Relaxed structures from a DFT study of N on Si's site in free-standing monolayer WSi2N4

They can include metastable forms and reference structures, such as a clean host or a free molecule. Learned potentials proposed many of the starting structures, and made any amorphous part.

A slab (N145Si71W36, charge -1), relaxed in HSE06:
252
Lattice="17.3367 0 0 -8.6683 15.014 0 0 0 23" pbc="T T F"
N 4.346 0.833 7.929
N 7.236 0.833 7.943
N 2.899 3.342 7.924
N 5.792 3.339 7.933
N 8.681 3.338 7.948
N 1.449 5.85 7.929
N 4.343 5.849 7.933
N 7.234 5.845 7.944
N 2.895 8.353 7.943
N 5.786 8.351 7.948
N 1.445 0.838 7.957
N 10.125 0.836 7.959
N 13.014 0.838 7.98
N 15.897 0.837 7.981
N 0.003 3.335 7.957
N 11.568 3.336 7.963
N 14.454 3.333 7.974
N -1.441 5.835 7.963
N 10.122 5.842 7.956
N 13.008 5.837 7.966
N -2.887 8.34 7.964
N 0.002 8.346 7.952
N 8.675 8.348 7.956
N 11.562 8.344 7.963
N -4.334 10.846 7.964
N -1.442 10.845 7.958
N 1.45 10.85 7.955
N 10.114 10.85 7.965
N 4.341 10.854 7.958
N 7.228 10.852 7.963
N -2.884 13.345 7.952
N 0.008 13.347 7.955
N -5.78 13.35 7.963
N 2.9 13.352 7.966
N 5.788 13.355 7.98
N 8.668 13.353 7.973
Si 2.9 1.672 8.425
Si 5.789 1.669 8.435
Si 8.679 1.669 8.45
Si 1.453 4.178 8.426
Si 4.345 4.177 8.427
Si 7.235 4.174 8.441
Si 0.005 6.676 8.448
Si 2.896 6.682 8.435
Si 5.787 6.681 8.441
Si 4.34 9.184 8.45
Si -4.329 14.183 8.448
Si 0.004 1.671 8.476
Si 11.568 1.67 8.47
Si 14.456 1.669 8.491
Si -1.439 4.167 8.469
Si 10.123 4.172 8.456
Si 13.011 4.168 8.471
Si -2.885 6.671 8.466
Si 8.677 6.678 8.452
Si 11.565 6.674 8.463
Si -4.331 9.177 8.466
Si -1.442 9.177 8.459
Si 1.449 9.181 8.451
Si 7.23 9.183 8.456
Si 10.118 9.181 8.463
Si -5.778 11.683 8.466
Si -2.887 11.679 8.459
Si 0.004 11.68 8.457
Si 2.895 11.684 8.462
Si 5.785 11.686 8.47
Si 8.671 11.686 8.47
Si -7.224 14.187 8.469
Si -1.438 14.181 8.451
Si 1.453 14.182 8.462
Si 4.342 14.185 8.481
Si 7.229 14.187 8.491
N 2.918 1.666 10.149
N 1.457 4.196 10.149
N 0 1.668 10.208
N 5.794 1.668 10.164
N 8.676 1.668 10.179
N 11.566 1.668 10.198
N 14.463 1.668 10.223
N -1.439 4.155 10.199
N 4.353 4.181 10.155
N 7.237 4.176 10.17
N 10.124 4.174 10.185
N 13.013 4.165 10.2
N -2.885 6.667 10.196
N 0.003 6.675 10.177
N 2.897 6.686 10.164
N 5.79 6.682 10.17
N 8.681 6.68 10.182
N 11.568 6.675 10.194
N -4.332 9.177 10.197
N -1.444 9.175 10.189
N 1.445 9.179 10.181
N 4.338 9.182 10.179
N 7.232 9.183 10.185
N 10.12 9.183 10.193
N -5.781 11.685 10.196
N -2.89 11.678 10.189
N 0 11.678 10.187
N 2.891 11.681 10.191
N 5.782 11.685 10.198
N 8.668 11.69 10.2
N -7.234 14.193 10.199
N -4.331 14.181 10.177
N -1.442 14.179 10.181
N 1.448 14.18 10.191
N 4.34 14.183 10.209
N 7.231 14.194 10.223
W 2.895 0.01 11.415
W 5.781 0.004 11.418
W 8.668 0.001 11.427
W 11.558 0 11.442
W 1.477 2.521 11.366
W 4.351 2.511 11.396
W 7.231 2.506 11.414
W 10.116 2.505 11.428
W -2.879 4.997 11.441
W 0.011 5.004 11.415
W 2.905 5.015 11.396
W 5.791 5.012 11.407
W 8.677 5.01 11.421
W 11.566 5.004 11.435
W -4.326 7.506 11.441
W -1.439 7.503 11.431
W 1.449 7.507 11.418
W 4.341 7.511 11.413
W 7.232 7.512 11.42
W 10.122 7.512 11.433
W -5.775 10.017 11.44
W -2.887 10.011 11.434
W 0.001 10.008 11.429
W 2.89 10.009 11.427
W 5.782 10.011 11.428
W 8.672 10.017 11.435
W -7.225 12.524 11.441
W -4.335 12.519 11.431
W -1.446 12.513 11.429
W 1.444 12.511 11.433
W 4.334 12.512 11.442
W 0.007 0.018 11.48
W 14.452 0.003 11.467
W -1.426 2.499 11.48
W 13.012 2.497 11.452
W 7.223 12.522 11.452
N 2.907 1.696 12.619
N 1.477 4.172 12.62
N 4.348 4.179 12.643
N 0.13 1.743 12.743
N 5.781 1.677 12.652
N 8.662 1.672 12.664
N 11.545 1.671 12.675
N 14.444 1.664 12.709
N -1.428 4.167 12.675
N 7.23 4.176 12.654
N 10.113 4.174 12.669
N 13.006 4.17 12.682
N -2.876 6.664 12.682
N 0.009 6.664 12.662
N 2.898 6.671 12.652
N 5.787 6.676 12.654
N 8.674 6.676 12.666
N 11.564 6.674 12.678
N -4.329 9.178 12.681
N -1.442 9.172 12.673
N 1.445 9.169 12.666
N 4.335 9.168 12.664
N 7.227 9.174 12.668
N 10.117 9.18 12.678
N -5.78 11.694 12.682
N -2.891 11.682 12.673
N -0.005 11.675 12.672
N 2.883 11.671 12.675
N 5.775 11.665 12.675
N 8.669 11.681 12.682
N -7.219 14.196 12.675
N -4.337 14.192 12.662
N -1.451 14.183 12.666
N 1.436 14.178 12.676
N 4.325 14.175 12.692
N 7.218 14.179 12.709
N 0.631 2.033 14.061
Si 2.858 1.721 14.352
Si 5.76 1.676 14.387
Si 8.649 1.667 14.398
Si 11.533 1.657 14.413
Si -1.435 4.036 14.401
Si 1.474 4.117 14.352
Si 13.008 4.143 14.419
Si 4.357 4.184 14.38
Si 7.231 4.175 14.387
Si 10.114 4.169 14.402
Si -2.868 6.626 14.419
Si 0.003 6.623 14.396
Si 2.887 6.653 14.386
Si 5.786 6.677 14.387
Si 8.675 6.677 14.399
Si 11.568 6.668 14.412
Si -4.335 9.175 14.416
Si -1.45 9.156 14.407
Si 1.432 9.154 14.4
Si 4.323 9.16 14.397
Si 7.223 9.177 14.402
Si 10.114 9.186 14.412
Si -5.809 11.72 14.419
Si -2.908 11.683 14.407
Si -0.017 11.668 14.406
Si 2.873 11.665 14.411
Si 5.757 11.662 14.412
Si 8.648 11.696 14.419
Si -4.376 14.207 14.396
Si -1.47 14.18 14.4
Si 1.425 14.172 14.411
Si 4.319 14.171 14.439
Si -7.335 14.256 14.401
Si 14.464 1.588 14.494
Si 7.163 14.235 14.494
N 1.346 0.973 14.8
N 0.07 3.181 14.8
N 7.199 0.837 14.89
N 10.076 0.828 14.9
N 12.926 0.819 14.916
N 4.302 0.863 14.871
N 5.791 3.344 14.88
N 8.665 3.337 14.891
N 11.543 3.332 14.902
N 14.428 3.304 14.914
N 2.938 3.364 14.887
N -1.418 5.75 14.898
N 1.454 5.796 14.871
N 4.347 5.846 14.88
N 7.229 5.842 14.887
N 10.115 5.839 14.9
N 13.006 5.823 14.909
N -2.888 8.315 14.905
N -0.008 8.305 14.893
N 2.879 8.319 14.89
N 5.778 8.338 14.891
N 8.67 8.343 14.899
N 11.557 8.341 14.908
N -1.464 10.833 14.9
N 1.424 10.823 14.899
N 4.31 10.815 14.899
N 7.212 10.833 14.902
N -4.356 10.858 14.905
N 10.101 10.854 14.909
N -0.028 13.338 14.9
N 2.855 13.326 14.909
N 5.727 13.287 14.916
N 8.631 13.346 14.914
N -5.842 13.414 14.897
N -2.924 13.357 14.893
N 15.722 0.736 15.076

A slab (N145Si71W36, charge -1, net moment 2 μB), relaxed in HSE06:
252
Lattice="17.3367 0 0 -8.6683 15.014 0 0 0 23" pbc="T T F"
N 4.332 0.837 7.948
N 7.223 0.836 7.939
N 10.114 0.836 7.939
N 13.004 0.837 7.948
N 0 3.337 7.943
N 2.891 3.337 7.936
N 5.78 3.337 7.932
N 8.668 3.338 7.931
N 11.556 3.337 7.933
N 14.445 3.337 7.936
N -1.446 5.845 7.925
N 1.446 5.845 7.925
N 4.336 5.843 7.931
N 7.224 5.843 7.932
N 10.112 5.843 7.932
N 13 5.843 7.931
N 5.781 8.349 7.939
N 8.668 8.349 7.939
N 11.555 8.349 7.939
N -2.892 8.351 7.933
N 0 8.351 7.932
N 2.892 8.351 7.933
N -4.34 10.854 7.949
N -1.447 10.853 7.942
N 1.447 10.853 7.942
N 4.34 10.854 7.949
N -2.895 13.353 7.95
N 0 13.351 7.943
N 1.441 0.84 7.968
N 15.895 0.84 7.968
N 7.227 10.855 7.955
N 10.11 10.855 7.955
N -5.787 13.357 7.968
N 2.895 13.353 7.95
N 5.787 13.357 7.968
N 8.668 13.358 7.973
Si 5.778 1.67 8.442
Si 8.668 1.67 8.436
Si 11.558 1.67 8.442
Si -1.447 4.176 8.428
Si 1.447 4.176 8.429
Si 4.337 4.173 8.433
Si 7.224 4.173 8.431
Si 10.112 4.173 8.431
Si 13 4.173 8.433
Si -2.891 6.68 8.428
Si 0 6.68 8.426
Si 2.891 6.68 8.428
Si 5.781 6.679 8.434
Si 8.668 6.679 8.434
Si 11.556 6.679 8.434
Si -4.337 9.184 8.441
Si -1.446 9.183 8.436
Si 1.446 9.183 8.436
Si 4.337 9.184 8.441
Si 7.225 9.184 8.445
Si 10.111 9.184 8.445
Si -2.893 11.685 8.448
Si 0 11.684 8.443
Si 2.893 11.685 8.448
Si -1.447 14.184 8.445
Si 1.446 14.184 8.445
Si 0 1.675 8.473
Si 2.89 1.672 8.454
Si 14.447 1.672 8.453
Si -5.784 11.688 8.46
Si 5.784 11.688 8.46
Si 8.668 11.689 8.466
Si -7.228 14.191 8.482
Si -4.338 14.187 8.46
Si 4.338 14.187 8.46
Si 7.227 14.191 8.482
N 0 1.679 10.206
N 2.894 1.668 10.183
N 5.779 1.667 10.171
N 8.668 1.667 10.165
N 11.558 1.667 10.171
N 14.443 1.668 10.183
N -1.452 4.181 10.155
N 1.452 4.181 10.155
N 4.341 4.17 10.161
N 7.225 4.174 10.161
N 10.111 4.174 10.161
N 12.995 4.17 10.161
N -2.893 6.683 10.158
N 0 6.681 10.156
N 2.893 6.683 10.158
N 5.781 6.679 10.163
N 8.668 6.679 10.164
N 11.555 6.679 10.163
N -4.337 9.182 10.17
N -1.446 9.181 10.166
N 1.446 9.181 10.166
N 4.336 9.182 10.17
N 7.226 9.184 10.174
N 10.111 9.184 10.174
N -5.786 11.689 10.189
N -2.893 11.682 10.178
N 0 11.681 10.173
N 2.892 11.682 10.178
N 5.785 11.689 10.189
N 8.668 11.695 10.195
N -7.236 14.199 10.214
N -4.34 14.185 10.189
N -1.446 14.181 10.175
N 1.446 14.181 10.175
N 4.34 14.185 10.189
N 7.236 14.199 10.214
W 2.885 0.009 11.445
W 5.779 0.002 11.422
W 8.668 0.001 11.414
W 11.558 0.002 11.422
W 14.451 0.009 11.445
W 1.46 2.523 11.416
W 4.337 2.503 11.418
W 7.226 2.505 11.406
W 10.111 2.505 11.406
W 13 2.503 11.418
W 15.877 2.523 11.415
W 0 5.013 11.392
W 2.899 5.014 11.394
W 5.783 5.008 11.404
W 8.668 5.009 11.403
W 11.554 5.008 11.404
W 14.437 5.014 11.394
W -4.336 7.511 11.407
W -1.446 7.51 11.404
W 1.445 7.51 11.404
W 4.336 7.511 11.407
W 7.225 7.512 11.409
W 10.112 7.512 11.409
W -5.781 10.014 11.419
W -2.89 10.011 11.414
W 0 10.01 11.412
W 2.89 10.011 11.414
W 5.781 10.014 11.419
W 8.668 10.018 11.423
W -7.226 12.527 11.446
W -4.336 12.516 11.428
W -1.445 12.513 11.418
W 1.445 12.513 11.418
W 4.336 12.516 11.428
W 7.226 12.527 11.446
W 0 0.026 11.482
N 8.668 1.673 12.648
N -1.468 4.193 12.62
N 1.468 4.193 12.62
N 4.341 4.178 12.645
N 7.227 4.175 12.645
N 10.11 4.175 12.645
N 12.996 4.178 12.645
N -2.89 6.673 12.645
N 0 6.67 12.641
N 2.89 6.672 12.646
N 5.78 6.674 12.648
N 8.668 6.674 12.649
N 11.556 6.674 12.648
N 2.893 1.68 12.675
N 5.791 1.676 12.651
N 11.546 1.676 12.651
N 14.444 1.68 12.675
N 0 1.789 12.721
N -4.333 9.171 12.654
N -1.444 9.171 12.652
N 1.444 9.171 12.652
N 4.333 9.171 12.655
N 7.223 9.174 12.658
N 10.113 9.174 12.658
N -5.776 11.671 12.667
N -2.887 11.674 12.662
N 0 11.675 12.658
N 2.887 11.674 12.662
N 5.776 11.671 12.667
N 8.668 11.678 12.676
N -7.221 14.194 12.703
N -4.329 14.181 12.673
N -1.442 14.18 12.659
N 1.442 14.18 12.659
N 4.329 14.181 12.673
N 7.221 14.194 12.704
N -0.009 1.969 14.078
Si -1.48 4.134 14.342
Si 1.48 4.133 14.342
Si 2.883 1.621 14.445
Si 14.452 1.622 14.444
Si 5.795 1.663 14.387
Si 8.668 1.665 14.382
Si 11.542 1.663 14.387
Si 4.34 4.157 14.381
Si 7.226 4.17 14.379
Si 10.11 4.17 14.379
Si 12.996 4.158 14.381
Si 0 6.643 14.373
Si -2.887 6.652 14.381
Si 2.886 6.651 14.381
Si 5.778 6.668 14.381
Si 8.668 6.672 14.382
Si 11.558 6.668 14.381
Si -4.329 9.161 14.388
Si -1.442 9.159 14.385
Si 1.442 9.159 14.385
Si 4.329 9.161 14.388
Si 7.224 9.174 14.392
Si 10.113 9.174 14.392
Si -5.773 11.666 14.404
Si -2.888 11.668 14.397
Si 0 11.667 14.392
Si 2.888 11.668 14.397
Si 5.773 11.666 14.404
Si 8.668 11.691 14.415
Si -4.339 14.176 14.417
Si -1.444 14.173 14.395
Si 1.444 14.173 14.395
Si 4.339 14.175 14.417
Si -7.215 14.216 14.475
Si 7.215 14.214 14.475
N -0.001 3.256 14.655
N 4.39 0.83 14.889
N 7.238 0.829 14.882
N 10.099 0.829 14.882
N 12.946 0.83 14.889
N 2.908 3.329 14.875
N 5.791 3.336 14.876
N 8.668 3.336 14.875
N 11.546 3.336 14.876
N 14.428 3.33 14.875
N -1.44 5.801 14.868
N 1.44 5.8 14.868
N 4.337 5.831 14.876
N 7.225 5.837 14.877
N 10.112 5.837 14.877
N 13 5.831 14.876
N -2.884 8.32 14.88
N 0 8.314 14.876
N 2.883 8.319 14.88
N 5.777 8.332 14.882
N 8.668 8.335 14.884
N 11.559 8.332 14.882
N -4.324 10.82 14.889
N -1.441 10.826 14.886
N 1.441 10.826 14.886
N 4.324 10.82 14.889
N 7.222 10.831 14.893
N 10.114 10.831 14.893
N -5.756 13.304 14.903
N -2.88 13.332 14.892
N 0 13.334 14.888
N 2.879 13.332 14.892
N 5.756 13.304 14.903
N 8.668 13.336 14.914
N 1.63 0.742 15.072
N 15.703 0.74 15.075

A slab (N145Si71W36, charge -2, net moment 1 μB), relaxed in r2SCAN+rVV10:
252
Lattice="17.354 0 0 -8.677 15.029 0 0 0 23" pbc="T T F"
N 4.338 0.836 7.847
N 7.23 0.837 7.841
N 10.126 0.837 7.841
N 0.001 3.34 7.845
N 2.896 3.34 7.834
N 5.786 3.34 7.833
N 8.677 3.341 7.83
N 11.569 3.34 7.833
N 14.461 3.339 7.842
N -1.446 5.85 7.827
N 4.341 5.849 7.83
N 7.231 5.849 7.829
N 10.122 5.848 7.829
N 13.014 5.848 7.83
N 1.448 5.856 7.817
N -2.894 8.359 7.832
N 0.001 8.362 7.83
N 2.896 8.363 7.831
N 5.788 8.359 7.838
N 8.677 8.358 7.837
N 11.567 8.358 7.836
N -1.448 10.865 7.843
N 1.451 10.867 7.843
N 0.001 13.366 7.846
N 1.443 0.84 7.875
N 13.021 0.839 7.857
N 15.912 0.841 7.876
N -4.345 10.866 7.851
N 4.347 10.869 7.851
N 7.236 10.868 7.859
N 10.12 10.867 7.858
N -5.794 13.372 7.876
N -2.898 13.367 7.854
N 2.901 13.369 7.855
N 5.797 13.374 7.878
N 8.678 13.373 7.884
Si 8.677 1.671 8.344
Si -1.446 4.178 8.343
Si 1.449 4.183 8.33
Si 4.341 4.177 8.342
Si 7.231 4.177 8.337
Si 10.123 4.177 8.336
Si 13.015 4.176 8.342
Si -2.893 6.685 8.335
Si 0.001 6.688 8.331
Si 2.895 6.689 8.332
Si 5.786 6.686 8.339
Si 8.677 6.685 8.337
Si 11.568 6.685 8.337
Si -4.341 9.193 8.346
Si -1.447 9.193 8.343
Si 1.449 9.195 8.342
Si 4.343 9.196 8.347
Si 10.122 9.194 8.35
Si 0 1.677 8.389
Si 2.894 1.673 8.361
Si 5.783 1.671 8.351
Si 11.572 1.672 8.353
Si 14.465 1.674 8.375
Si 7.234 9.195 8.351
Si -5.79 11.701 8.372
Si -2.896 11.698 8.358
Si 0.001 11.698 8.352
Si 2.898 11.7 8.358
Si 5.792 11.703 8.373
Si 8.678 11.703 8.381
Si -7.235 14.207 8.403
Si -4.343 14.202 8.374
Si -1.448 14.199 8.356
Si 1.45 14.199 8.356
Si 4.346 14.203 8.377
Si 7.238 14.208 8.405
N 1.457 4.201 10.049
N -0.003 1.68 10.116
N 2.904 1.665 10.085
N 5.782 1.668 10.078
N 8.677 1.667 10.07
N 11.57 1.668 10.079
N 14.464 1.67 10.101
N -1.452 4.18 10.066
N 4.346 4.173 10.067
N 7.231 4.177 10.063
N 10.12 4.176 10.063
N 13.009 4.172 10.067
N -2.896 6.688 10.061
N 0 6.692 10.057
N 2.898 6.696 10.058
N 5.788 6.685 10.065
N 8.676 6.685 10.064
N 11.566 6.684 10.064
N -4.34 9.19 10.072
N -1.447 9.191 10.07
N 1.448 9.194 10.07
N 4.342 9.195 10.073
N 7.234 9.195 10.078
N 10.12 9.192 10.076
N -5.793 11.702 10.098
N -2.895 11.694 10.084
N 0.001 11.694 10.079
N 2.898 11.697 10.085
N 5.794 11.704 10.099
N 8.68 11.71 10.107
N -7.244 14.216 10.133
N -4.346 14.199 10.1
N -1.448 14.194 10.082
N 1.449 14.195 10.083
N 4.35 14.201 10.102
N 7.251 14.219 10.134
W 5.782 0.002 11.34
W 8.677 0.001 11.33
W 11.572 0.002 11.341
W 1.468 2.535 11.301
W 4.337 2.504 11.339
W 7.231 2.507 11.318
W 10.12 2.507 11.319
W 13.014 2.505 11.337
W 0.002 5.024 11.304
W 2.904 5.026 11.305
W 5.786 5.012 11.317
W 8.675 5.012 11.314
W 11.564 5.011 11.315
W 14.451 5.017 11.308
W -4.341 7.516 11.317
W -1.447 7.518 11.316
W 1.448 7.521 11.316
W 4.342 7.522 11.317
W 7.232 7.519 11.32
W 10.121 7.517 11.319
W -5.787 10.02 11.329
W -2.893 10.021 11.328
W 0 10.022 11.326
W 2.894 10.024 11.328
W 5.788 10.025 11.333
W 8.678 10.028 11.338
W -4.341 12.528 11.346
W -1.447 12.526 11.334
W 1.448 12.526 11.335
W 4.343 12.531 11.348
W 0.01 0.032 11.421
W 2.886 0.01 11.371
W 14.472 0.011 11.373
W -1.453 2.527 11.356
W -7.232 12.542 11.373
W 7.237 12.542 11.369
N -1.471 4.208 12.548
N 1.473 4.214 12.529
N 2.879 1.683 12.603
N 5.798 1.679 12.573
N 8.675 1.675 12.57
N 11.555 1.678 12.576
N 14.451 1.684 12.608
N 0.03 1.842 12.649
N 4.342 4.183 12.572
N 7.233 4.179 12.565
N 10.117 4.179 12.565
N 13.004 4.184 12.567
N -2.895 6.679 12.566
N 0 6.68 12.562
N 2.898 6.687 12.563
N 5.787 6.681 12.567
N 8.676 6.679 12.567
N 11.566 6.678 12.566
N -4.337 9.175 12.573
N -1.446 9.181 12.574
N 1.446 9.183 12.574
N 4.339 9.182 12.575
N 7.232 9.18 12.578
N 10.124 9.177 12.577
N -5.78 11.67 12.587
N -2.89 11.684 12.586
N 0 11.686 12.582
N 2.891 11.687 12.587
N 5.784 11.681 12.593
N 8.678 11.685 12.605
N -4.334 14.192 12.601
N -1.444 14.194 12.584
N 1.443 14.194 12.585
N 4.335 14.196 12.603
N 7.233 14.205 12.639
N -7.223 14.213 12.658
N 0.524 2.24 13.9
Si 5.779 1.661 14.311
Si 8.669 1.664 14.305
Si 11.554 1.661 14.313
Si -1.5 4.133 14.271
Si 1.473 4.124 14.268
Si 4.332 4.153 14.315
Si 7.226 4.17 14.299
Si 10.115 4.171 14.298
Si 13.003 4.156 14.304
Si 0.004 6.641 14.298
Si -2.888 6.655 14.303
Si 2.89 6.661 14.301
Si 5.781 6.672 14.3
Si 8.674 6.675 14.3
Si 11.569 6.67 14.299
Si -4.33 9.161 14.307
Si -1.442 9.166 14.308
Si 1.444 9.168 14.308
Si 4.334 9.173 14.309
Si 7.23 9.18 14.313
Si 10.122 9.176 14.311
Si -5.771 11.656 14.325
Si -2.893 11.682 14.323
Si -0.001 11.68 14.316
Si 2.893 11.682 14.323
Si 5.782 11.682 14.332
Si 8.676 11.7 14.346
Si -1.453 14.188 14.321
Si 1.446 14.187 14.321
Si 2.781 1.617 14.404
Si 14.496 1.608 14.394
Si -4.36 14.2 14.355
Si 4.354 14.194 14.353
Si 7.234 14.262 14.429
Si -7.211 14.212 14.465
N -0.025 3.335 14.642
N 4.377 0.842 14.799
N 7.238 0.831 14.806
N 10.102 0.83 14.808
N 12.952 0.832 14.821
N 2.91 3.344 14.828
N 5.795 3.34 14.8
N 8.672 3.339 14.798
N 11.547 3.339 14.8
N 14.423 3.335 14.805
N -1.447 5.811 14.795
N 1.454 5.82 14.784
N 4.342 5.839 14.798
N 7.23 5.841 14.798
N 10.119 5.841 14.798
N 13.009 5.836 14.797
N -2.884 8.324 14.804
N 0.001 8.322 14.801
N 2.889 8.333 14.804
N 5.783 8.338 14.805
N 8.676 8.337 14.806
N 11.571 8.334 14.803
N -4.32 10.813 14.814
N -1.442 10.836 14.812
N 1.442 10.837 14.812
N 4.329 10.83 14.815
N 7.228 10.833 14.82
N 10.125 10.828 14.817
N -5.74 13.27 14.83
N -2.884 13.346 14.82
N -0.002 13.348 14.814
N 2.882 13.346 14.821
N 5.763 13.311 14.835
N 8.672 13.329 14.859
N 15.748 0.758 14.989
N 1.723 0.621 15.183

A slab (N145Si71W36, charge -2, net moment 1 μB), relaxed in r2SCAN+rVV10:
252
Lattice="17.354 0 0 -8.677 15.029 0 0 0 23" pbc="T T F"
N -1.448 5.854 7.849
N 1.447 5.854 7.849
N 1.443 0.842 7.903
N 4.335 0.838 7.88
N 7.229 0.837 7.868
N 10.124 0.837 7.868
N 13.018 0.838 7.88
N 15.91 0.842 7.903
N 0 3.342 7.87
N 2.894 3.34 7.865
N 5.786 3.34 7.859
N 8.677 3.342 7.856
N 11.568 3.34 7.859
N 14.459 3.34 7.865
N 4.34 5.849 7.857
N 13.013 5.85 7.857
N 7.231 5.85 7.855
N 10.122 5.85 7.855
N -2.896 8.362 7.859
N 0 8.363 7.859
N 2.895 8.362 7.86
N 5.787 8.36 7.865
N 8.677 8.36 7.865
N 11.566 8.36 7.865
N -4.347 10.869 7.88
N -1.45 10.867 7.872
N 1.449 10.867 7.872
N 4.346 10.869 7.88
N 7.235 10.87 7.889
N 10.118 10.87 7.889
N -5.795 13.374 7.906
N -2.9 13.369 7.883
N 0 13.367 7.874
N 2.899 13.369 7.883
N 5.794 13.374 7.906
N 8.677 13.375 7.915
Si 0 1.679 8.414
Si 2.892 1.675 8.397
Si 5.782 1.672 8.379
Si 8.677 1.672 8.369
Si 11.571 1.672 8.379
Si 14.461 1.675 8.397
Si -1.448 4.182 8.362
Si 1.447 4.181 8.362
Si 4.34 4.177 8.368
Si 7.231 4.178 8.362
Si 10.122 4.178 8.362
Si 13.013 4.177 8.368
Si -2.894 6.688 8.361
Si 0 6.688 8.359
Si 2.893 6.688 8.361
Si 5.786 6.687 8.365
Si 8.677 6.687 8.365
Si 11.567 6.687 8.365
Si -4.342 9.196 8.375
Si -1.448 9.195 8.371
Si 1.447 9.195 8.371
Si 4.342 9.196 8.375
Si 7.233 9.196 8.38
Si 10.12 9.196 8.379
Si -5.791 11.703 8.403
Si -2.898 11.7 8.387
Si 0 11.698 8.38
Si 2.897 11.7 8.387
Si 5.791 11.703 8.402
Si 8.677 11.706 8.412
Si -7.236 14.209 8.433
Si -4.345 14.203 8.405
Si -1.449 14.2 8.384
Si 1.448 14.2 8.384
Si 4.344 14.203 8.405
Si 7.235 14.209 8.433
N 0 1.684 10.14
N 2.899 1.668 10.122
N 5.783 1.668 10.105
N 8.677 1.668 10.095
N 11.57 1.668 10.105
N 14.454 1.668 10.122
N -1.455 4.192 10.083
N 1.454 4.192 10.084
N 4.347 4.172 10.093
N 7.232 4.179 10.088
N 10.121 4.179 10.088
N 13.006 4.172 10.093
N -2.897 6.693 10.087
N 0 6.692 10.086
N 2.896 6.693 10.087
N 5.788 6.686 10.092
N 8.677 6.688 10.091
N 11.565 6.686 10.092
N -4.342 9.194 10.101
N -1.448 9.193 10.098
N 1.447 9.193 10.098
N 4.341 9.194 10.101
N 7.234 9.196 10.106
N 10.119 9.196 10.106
N -5.794 11.705 10.128
N -2.897 11.696 10.114
N 0 11.694 10.108
N 2.896 11.696 10.114
N 5.793 11.705 10.128
N 8.677 11.713 10.138
N -4.348 14.201 10.131
N -1.449 14.195 10.11
N 1.448 14.195 10.11
N 4.347 14.201 10.131
N -7.244 14.218 10.162
N 7.244 14.218 10.162
W 7.233 2.509 11.343
W 10.12 2.509 11.343
W 0 5.022 11.333
W 2.904 5.021 11.332
W 5.788 5.013 11.342
W 8.677 5.015 11.34
W 11.565 5.013 11.342
W 14.449 5.021 11.332
W -4.342 7.519 11.344
W -1.448 7.519 11.344
W 1.447 7.519 11.344
W 4.341 7.519 11.345
W 7.232 7.52 11.347
W 10.121 7.52 11.347
W 0 0.034 11.442
W 2.885 0.012 11.404
W 5.783 0.003 11.369
W 8.677 0.002 11.357
W 11.57 0.003 11.368
W 14.468 0.012 11.404
W -1.463 2.534 11.355
W 1.462 2.534 11.355
W 4.339 2.505 11.366
W 13.014 2.505 11.366
W -5.788 10.024 11.36
W -2.894 10.023 11.356
W 0 10.022 11.354
W 2.893 10.023 11.356
W 5.787 10.024 11.36
W 8.677 10.03 11.368
W -7.235 12.545 11.402
W -4.342 12.53 11.377
W -1.448 12.526 11.363
W 1.447 12.526 11.363
W 4.342 12.53 11.377
W 7.234 12.545 11.402
N 2.889 1.683 12.644
N 5.803 1.681 12.6
N 8.677 1.678 12.595
N 11.55 1.681 12.6
N 14.464 1.683 12.644
N -0.001 1.831 12.648
N -1.477 4.206 12.567
N 1.476 4.206 12.567
N 4.347 4.185 12.594
N 7.235 4.181 12.591
N 10.118 4.181 12.59
N 13.006 4.185 12.594
N -2.897 6.682 12.592
N 0 6.679 12.591
N 2.896 6.682 12.592
N 5.787 6.681 12.593
N 8.677 6.681 12.595
N 11.566 6.681 12.593
N -4.338 9.178 12.602
N -1.446 9.181 12.602
N 1.445 9.181 12.602
N 4.337 9.178 12.602
N 7.23 9.18 12.607
N 10.123 9.18 12.607
N -5.781 11.675 12.62
N -2.89 11.685 12.615
N 0 11.686 12.61
N 2.889 11.685 12.615
N 5.78 11.675 12.62
N 8.677 11.688 12.636
N -4.333 14.196 12.633
N -1.443 14.195 12.613
N 1.442 14.195 12.613
N 4.332 14.196 12.633
N -7.229 14.216 12.682
N 7.228 14.216 12.682
N 0.001 1.922 14.021
Si 5.81 1.665 14.335
Si 8.677 1.667 14.328
Si 11.543 1.665 14.335
Si -1.469 4.136 14.298
Si 1.468 4.136 14.299
Si 4.337 4.155 14.332
Si 7.232 4.175 14.324
Si 10.121 4.175 14.324
Si 13.016 4.156 14.332
Si 0 6.644 14.326
Si -2.889 6.657 14.328
Si 2.888 6.657 14.329
Si 5.782 6.671 14.327
Si 8.677 6.677 14.327
Si 11.571 6.671 14.327
Si -4.331 9.164 14.336
Si -1.443 9.166 14.336
Si 1.442 9.166 14.336
Si 4.33 9.164 14.336
Si 7.231 9.18 14.341
Si 10.122 9.18 14.341
Si 0 11.677 14.345
Si -1.447 14.186 14.349
Si 1.446 14.186 14.349
Si 2.881 1.602 14.44
Si 14.472 1.602 14.44
Si -5.774 11.663 14.358
Si -2.891 11.678 14.351
Si 2.89 11.678 14.351
Si 5.773 11.663 14.358
Si 8.677 11.707 14.377
Si -4.349 14.191 14.385
Si 4.349 14.191 14.385
Si -7.207 14.235 14.48
Si 7.206 14.236 14.479
N -0.001 3.323 14.622
N 4.429 0.831 14.844
N 7.254 0.83 14.835
N 10.1 0.83 14.835
N 12.925 0.831 14.844
N 2.91 3.335 14.831
N 5.8 3.343 14.824
N 8.677 3.341 14.823
N 11.553 3.343 14.824
N 14.443 3.335 14.831
N -1.449 5.818 14.82
N 1.448 5.818 14.82
N 4.342 5.836 14.825
N 7.233 5.843 14.825
N 10.121 5.843 14.825
N 13.011 5.836 14.824
N -2.886 8.326 14.832
N 0 8.323 14.829
N 2.885 8.326 14.832
N 5.782 8.336 14.832
N 8.677 8.338 14.835
N 11.571 8.336 14.832
N -4.321 10.817 14.844
N -1.441 10.834 14.841
N 1.441 10.834 14.841
N 4.321 10.817 14.844
N 7.229 10.832 14.849
N 10.125 10.832 14.848
N 0 13.345 14.843
N -5.743 13.28 14.864
N -2.878 13.341 14.85
N 2.877 13.341 14.85
N 5.743 13.281 14.864
N 8.677 13.342 14.89
N 15.601 0.668 15.149
N 1.755 0.667 15.151
